Relaxed surfaces of SrBi2Te4 (R-3m)

Miller indices refer to the conventional cell with roughly a = 4.4 Å, c = 41.5 Å. A slab's termination, or an adsorbate's site, needn't be the most stable one. Unless it was free, the lattice is the bulk crystal's, which may come from another functional.

A (0001) slab (2 Bi, 1 Sr and 4 Te atoms), relaxed in r2SCAN+rVV10:
7
Lattice="4.4048 0 0 -2.2024 3.8147 0 0 0 26.6804" pbc="T T F"
Te 0 0 7.542
Bi 0 2.543 9.228
Te 2.202 1.272 11.29
Sr 0 0 13.34
Te 0 2.543 15.39
Bi 2.202 1.272 17.453
Te 0 0 19.138

A (0001) slab (4 Bi, 2 Sr and 8 Te atoms), relaxed in r2SCAN+rVV10 with the first 8 atoms held:
14
Lattice="4.4048 0 0 -2.2024 3.8147 0 0 0 40.5461" pbc="T T F"
Sr 0 0 13.34
Te 0 2.543 15.343
Bi 2.202 1.272 17.334
Te 0 0 18.98
Te 0 2.543 21.566
Bi 2.202 1.272 23.212
Te 0 0 25.204
Sr 0 2.543 27.206
Te 0 0 7.542
Bi 0 2.543 9.228
Te 2.202 1.272 11.29
Te 2.202 1.272 29.256
Bi 0 0 31.319
Te 0 2.543 33.004
